Relaxed structures from a DFT study of C on O's site next to S on O's site in HfO2 (P21/c); at a 3-fold site of O

They can include metastable forms, forms that only their symmetry keeps from distorting, and reference structures, such as a clean host or a free molecule. Many lattices were held, and may come from another functional. Learned potentials proposed many of the starting structures, and made any amorphous part.

A supercell with the defect (1 C, 32 Hf, 62 O and 1 S atoms, charge +4), relaxed in r2SCAN:
96
Lattice="1.7293 0 -10.4475 9.3624 0 5.2101 -5.1136 -10.3633 0.0068" pbc="T T T"
O -1.329 -8.645 -9.634
Hf -2.488 -10.151 -8.907
O -0.792 -6.088 -8.595
O 1.046 -9.049 -7.973
O 1.019 -3.862 -7.916
O 1.53 -6.515 -7.732
O 1.527 -1.321 -7.707
O -1.734 -9.479 -7.062
O 3.353 -4.327 -7.077
Hf -0.067 -5.414 -6.739
Hf 5.076 -5.394 -6.746
Hf 5.082 -0.217 -6.732
Hf 2.214 -7.981 -6.357
Hf 2.192 -2.815 -6.358
Hf 7.305 -2.808 -6.322
O 3.996 -1.867 -6.192
O 3.911 -6.886 -6.015
O -1.213 -7.017 -5.915
O 0.73 -9.048 -5.36
O 5.702 -9.13 -5.296
O 0.579 -3.941 -5.317
O 5.733 -3.924 -5.336
O 1.142 -6.408 -5.126
O 6.224 -6.444 -5.121
O 1.025 -1.291 -5.077
O 6.276 -1.252 -5.135
O 2.945 -3.48 -4.538
O 2.946 -8.619 -4.41
O 8.027 -3.456 -4.409
S -1.435 -10.171 -4.243
Hf 4.682 -2.421 -4.212
Hf -0.263 -7.52 -4.116
Hf 4.624 -7.545 -4.143
Hf 9.707 -2.385 -4.074
Hf 1.753 -4.938 -3.783
Hf 1.792 -10.14 -3.705
Hf 6.901 -4.974 -3.731
Hf -3.724 -10.24 -3.589
O -1.656 -6.217 -3.394
O 3.475 -5.984 -3.355
O 8.581 -0.858 -3.394
O 5.377 -3.863 -2.755
O 5.285 -9.018 -2.702
O 0.229 -3.883 -2.668
O 0.334 -8.89 -2.619
O 5.813 -6.533 -2.518
O 0.76 -6.429 -2.515
O 0.582 -1.37 -2.454
O 5.704 -1.257 -2.534
C 3.328 -2.612 -2.248
O 2.73 -3.787 -2.003
O -2.703 -9.585 -1.793
O 2.569 -9.448 -1.775
O 7.587 -4.349 -1.777
Hf -0.803 -10.318 -1.566
Hf -0.925 -5.478 -1.522
Hf 4.368 -5.413 -1.531
Hf 9.337 -0.21 -1.516
O 3.079 -1.796 -1.272
Hf 6.426 -7.978 -1.199
Hf 6.417 -2.782 -1.126
Hf 1.418 -7.912 -1.042
Hf 1.012 -2.816 -0.967
O -2.082 -6.954 -0.794
O 3.055 -6.732 -0.764
O 8.112 -1.72 -0.825
O -0.202 -9.057 -0.109
O -0.353 -3.975 -0.059
O 4.828 -3.912 -0.138
O 5.031 -9.057 -0.022
O 5.427 -6.454 0.076
O 0.24 -6.439 0.101
O 0.217 -1.288 0.142
O 5.198 -1.236 0.059
O 2.07 -3.476 0.674
O 2.111 -8.627 0.812
O 7.125 -3.47 0.784
Hf -1.334 -7.57 1.107
Hf 3.787 -7.49 1.111
Hf 8.825 -2.43 1.061
Hf 3.82 -2.429 1.163
Hf 0.875 -10.155 1.502
Hf 0.87 -4.99 1.546
Hf 6.027 -5.006 1.533
O 2.623 -0.888 1.701
O 2.602 -6.039 1.819
O 7.727 -0.849 1.779
O 4.45 -3.862 2.497
O 4.323 -8.979 2.562
O 4.926 -6.511 2.71
O 4.936 -1.35 2.703
O 1.587 -9.52 3.41
O 6.77 -4.336 3.391
Hf 8.363 -0.196 3.745
Hf 5.529 -7.986 4.177
O 7.306 -1.763 4.428

A supercell with the defect (1 C, 32 Hf, 62 O and 1 S atoms, charge +4), relaxed in HSE06:
96
Lattice="1.7293 0 -10.4475 9.3624 0 5.2101 -5.1136 -10.3633 0.0068" pbc="T T T"
O -1.317 -8.664 -9.651
Hf -2.483 -10.152 -8.903
O 4.343 -0.903 -8.728
O -0.806 -6.112 -8.572
O 1.054 -9.049 -7.979
O 1.029 -3.867 -7.921
O 1.521 -6.511 -7.725
O 1.515 -1.324 -7.698
O -1.728 -9.47 -7.071
O 3.368 -4.306 -7.1
Hf -0.071 -5.414 -6.739
Hf 5.071 -5.396 -6.745
Hf 5.075 -0.22 -6.726
Hf 2.214 -7.982 -6.355
Hf 2.197 -2.821 -6.357
Hf 7.312 -2.808 -6.321
O 3.985 -1.857 -6.171
O 3.893 -6.863 -5.992
O -1.225 -7.01 -5.898
O 0.736 -9.047 -5.362
O 5.712 -9.129 -5.301
O 0.589 -3.94 -5.321
O 5.745 -3.924 -5.343
O 1.128 -6.409 -5.115
O 6.211 -6.449 -5.112
O 1.01 -1.288 -5.066
O 6.269 -1.257 -5.13
O 2.955 -3.502 -4.549
O 2.963 -8.645 -4.433
O 8.042 -3.48 -4.429
S -1.43 -10.165 -4.242
Hf 4.684 -2.429 -4.215
Hf -0.271 -7.52 -4.112
Hf 4.616 -7.546 -4.142
Hf 9.703 -2.387 -4.071
Hf 1.752 -4.94 -3.783
Hf 1.795 -10.142 -3.706
Hf 6.907 -4.976 -3.73
Hf -3.723 -10.236 -3.588
O -1.664 -6.226 -3.376
O 8.564 -0.883 -3.368
O 3.461 -6 -3.334
O 5.387 -3.871 -2.76
O 5.296 -9.02 -2.705
O 0.242 -3.877 -2.67
O 0.346 -8.893 -2.624
O 5.801 -6.534 -2.508
O 0.744 -6.43 -2.512
O 5.697 -1.256 -2.53
O 0.569 -1.355 -2.448
C 3.328 -2.614 -2.262
O 2.734 -3.774 -2.011
O -2.691 -9.562 -1.811
O 2.583 -9.43 -1.797
O 7.602 -4.329 -1.796
Hf -0.8 -10.312 -1.574
Hf -0.929 -5.477 -1.521
Hf 4.364 -5.416 -1.526
Hf 9.33 -0.214 -1.516
O 3.073 -1.786 -1.309
Hf 6.427 -7.979 -1.201
Hf 6.418 -2.786 -1.127
Hf 1.424 -7.913 -1.043
Hf 1.013 -2.809 -0.967
O -2.096 -6.93 -0.771
O 8.093 -1.7 -0.8
O 3.045 -6.721 -0.747
O -0.192 -9.055 -0.118
O -0.343 -3.97 -0.065
O 4.835 -3.908 -0.146
O 5.045 -9.056 -0.021
O 5.414 -6.453 0.081
O 0.231 -6.44 0.107
O 0.21 -1.292 0.149
O 5.178 -1.235 0.065
O 2.076 -3.477 0.658
O 2.123 -8.644 0.791
O 7.137 -3.492 0.762
Hf -1.338 -7.569 1.108
Hf 3.781 -7.489 1.112
Hf 8.816 -2.425 1.061
Hf 3.82 -2.43 1.171
Hf 0.875 -10.153 1.501
Hf 0.874 -4.989 1.545
Hf 6.033 -5.007 1.535
O 2.589 -6.057 1.838
O 7.705 -0.871 1.802
O 4.462 -3.864 2.491
O 4.328 -8.98 2.557
O 4.914 -6.508 2.716
O 4.924 -1.35 2.711
O 1.599 -9.496 3.388
O 6.785 -4.318 3.371
Hf 8.355 -0.192 3.745
Hf 5.533 -7.987 4.181
O 7.291 -1.739 4.453

A supercell with the defect (1 C, 32 Hf, 62 O and 1 S atoms, charge +4), relaxed in PBEsol:
96
Lattice="1.7293 0 -10.4475 9.3624 0 5.2101 -5.1136 -10.3633 0.0068" pbc="T T T"
O -1.324 -8.649 -9.638
Hf -2.49 -10.146 -8.905
O 4.349 -0.891 -8.735
O -0.796 -6.089 -8.595
O 1.047 -9.047 -7.971
O 1.019 -3.862 -7.916
O 1.528 -6.514 -7.733
O 1.526 -1.322 -7.71
O -1.736 -9.48 -7.058
O 3.355 -4.327 -7.076
Hf -0.068 -5.419 -6.739
Hf 5.078 -5.398 -6.744
Hf 5.08 -0.223 -6.727
Hf 2.21 -7.986 -6.358
Hf 2.186 -2.82 -6.358
Hf 7.302 -2.812 -6.32
O 3.99 -1.867 -6.185
O 3.908 -6.886 -6.014
O -1.216 -7.015 -5.915
O 0.725 -9.048 -5.358
O 5.704 -9.13 -5.297
O 0.579 -3.941 -5.319
O 5.732 -3.924 -5.331
O 1.14 -6.407 -5.128
O 6.222 -6.444 -5.122
O 1.029 -1.29 -5.083
O 6.277 -1.251 -5.136
O 2.944 -3.48 -4.534
O 2.945 -8.62 -4.414
O 8.03 -3.456 -4.41
S -1.422 -10.174 -4.249
Hf 4.679 -2.413 -4.209
Hf -0.264 -7.517 -4.115
Hf 4.623 -7.54 -4.143
Hf 9.71 -2.379 -4.074
Hf 1.749 -4.936 -3.782
Hf 1.786 -10.136 -3.706
Hf 6.898 -4.968 -3.731
Hf -3.719 -10.24 -3.593
O -1.659 -6.213 -3.395
O 3.473 -5.985 -3.353
O 8.578 -0.857 -3.393
O 5.284 -9.017 -2.704
O 0.231 -3.882 -2.669
O 5.372 -3.862 -2.749
O 0.334 -8.89 -2.618
O 5.812 -6.535 -2.52
O 0.758 -6.432 -2.516
O 0.584 -1.371 -2.458
O 5.706 -1.259 -2.532
C 3.334 -2.615 -2.257
O 2.731 -3.789 -2.005
O -2.696 -9.583 -1.805
O 2.568 -9.448 -1.779
O 7.586 -4.347 -1.78
Hf -0.798 -10.32 -1.57
Hf -0.924 -5.482 -1.524
Hf 4.37 -5.416 -1.528
Hf 9.338 -0.214 -1.517
O 3.085 -1.794 -1.279
Hf 6.423 -7.981 -1.198
Hf 6.414 -2.785 -1.124
Hf 1.418 -7.916 -1.04
Hf 1.014 -2.818 -0.967
O -2.084 -6.955 -0.794
O 3.054 -6.733 -0.763
O 8.111 -1.719 -0.822
O -0.199 -9.057 -0.107
O -0.353 -3.976 -0.058
O 4.829 -3.914 -0.131
O 5.031 -9.059 -0.023
O 5.427 -6.454 0.075
O 0.239 -6.438 0.101
O 0.219 -1.285 0.139
O 5.194 -1.234 0.059
O 2.072 -3.472 0.675
O 2.114 -8.628 0.812
O 7.127 -3.468 0.782
Hf -1.331 -7.564 1.107
Hf 3.789 -7.486 1.111
Hf 8.829 -2.424 1.061
Hf 3.823 -2.423 1.168
Hf 0.873 -10.15 1.502
Hf 0.868 -4.984 1.546
Hf 6.024 -4.999 1.533
O 2.6 -6.037 1.82
O 7.728 -0.847 1.781
O 4.451 -3.86 2.503
O 4.327 -8.978 2.562
O 4.925 -6.51 2.71
O 4.937 -1.349 2.704
O 1.591 -9.52 3.408
O 6.773 -4.334 3.389
Hf 8.368 -0.201 3.743
Hf 5.527 -7.991 4.175
O 7.307 -1.764 4.429

A supercell with the defect (1 C, 32 Hf, 62 O and 1 S atoms, charge +4), relaxed in RPBE:
96
Lattice="1.7293 0 -10.4475 9.3624 0 5.2101 -5.1136 -10.3633 0.0068" pbc="T T T"
O -1.348 -8.615 -9.609
Hf -2.49 -10.149 -8.907
O -0.768 -6.051 -8.631
O 1.037 -9.048 -7.97
O 1.004 -3.853 -7.907
O 1.54 -6.522 -7.739
O 1.542 -1.318 -7.716
O -1.746 -9.5 -7.043
O 3.327 -4.362 -7.037
Hf -0.068 -5.412 -6.74
Hf 5.08 -5.39 -6.744
Hf 5.09 -0.216 -6.737
Hf 2.214 -7.982 -6.361
Hf 2.188 -2.807 -6.358
Hf 7.301 -2.809 -6.321
O 4.012 -1.883 -6.223
O 3.941 -6.928 -6.052
O -1.197 -7.034 -5.939
O 0.72 -9.052 -5.361
O 5.689 -9.133 -5.29
O 0.565 -3.943 -5.312
O 5.717 -3.923 -5.325
O 1.156 -6.405 -5.138
O 6.239 -6.435 -5.13
O 1.049 -1.289 -5.089
O 6.29 -1.244 -5.144
O 2.926 -3.442 -4.517
O 2.915 -8.573 -4.373
O 8.001 -3.412 -4.371
S -1.425 -10.18 -4.248
Hf 4.674 -2.4 -4.205
Hf -0.26 -7.523 -4.123
Hf 4.628 -7.545 -4.144
Hf 9.709 -2.379 -4.072
Hf 1.754 -4.936 -3.785
Hf 1.787 -10.137 -3.707
Hf 6.897 -4.967 -3.732
Hf -3.715 -10.243 -3.587
O -1.653 -6.211 -3.419
O 3.498 -5.957 -3.386
O 8.61 -0.81 -3.434
O 5.268 -9.012 -2.695
O 0.21 -3.891 -2.665
O 5.367 -3.849 -2.748
O 0.319 -8.883 -2.615
O 5.831 -6.536 -2.53
O 0.779 -6.429 -2.521
O 0.599 -1.387 -2.462
O 5.719 -1.255 -2.539
C 3.328 -2.608 -2.237
O 2.727 -3.793 -1.987
O -2.709 -9.599 -1.785
O 2.544 -9.48 -1.737
O 7.556 -4.386 -1.738
Hf -0.805 -10.322 -1.569
Hf -0.925 -5.484 -1.526
Hf 4.38 -5.411 -1.535
Hf 9.344 -0.205 -1.513
Hf 6.428 -7.982 -1.194
O 3.075 -1.794 -1.248
Hf 6.416 -2.776 -1.123
Hf 1.416 -7.91 -1.039
Hf 1.003 -2.826 -0.96
O 8.142 -1.756 -0.864
O -2.059 -6.994 -0.827
O 3.069 -6.747 -0.791
O -0.213 -9.064 -0.101
O 4.816 -3.921 -0.125
O 5.022 -9.057 -0.016
O -0.372 -3.986 -0.047
O 5.217 -1.239 0.048
O 5.448 -6.457 0.071
O 0.252 -6.435 0.095
O 0.23 -1.28 0.136
O 2.057 -3.466 0.699
O 2.09 -8.595 0.847
O 7.103 -3.431 0.822
Hf -1.331 -7.57 1.105
Hf 3.791 -7.488 1.11
Hf 8.836 -2.432 1.061
Hf 3.819 -2.426 1.161
Hf 0.877 -10.159 1.497
Hf 6.022 -5.003 1.531
Hf 0.865 -4.991 1.552
O 2.64 -0.863 1.671
O 7.764 -0.808 1.738
O 2.624 -6.004 1.791
O 4.435 -3.86 2.508
O 4.315 -8.977 2.569
O 4.94 -6.516 2.703
O 4.955 -1.355 2.692
O 1.562 -9.566 3.447
O 6.746 -4.37 3.423
Hf 8.371 -0.2 3.742
Hf 5.525 -7.985 4.174
O 7.339 -1.809 4.387
